Relaxed crystal structures

TiCu2 (P6/mmm), relaxed in r2SCAN:
{"group": "P6/mmm", "cell": {"a": 4.826, "c": 4.56}, "sites": [["Cu", "1a", 0, 0, 0], ["Ti", "2c", "1/3", "2/3", 0], ["Cu", "3g", 0.5, 0, 0.5]]}
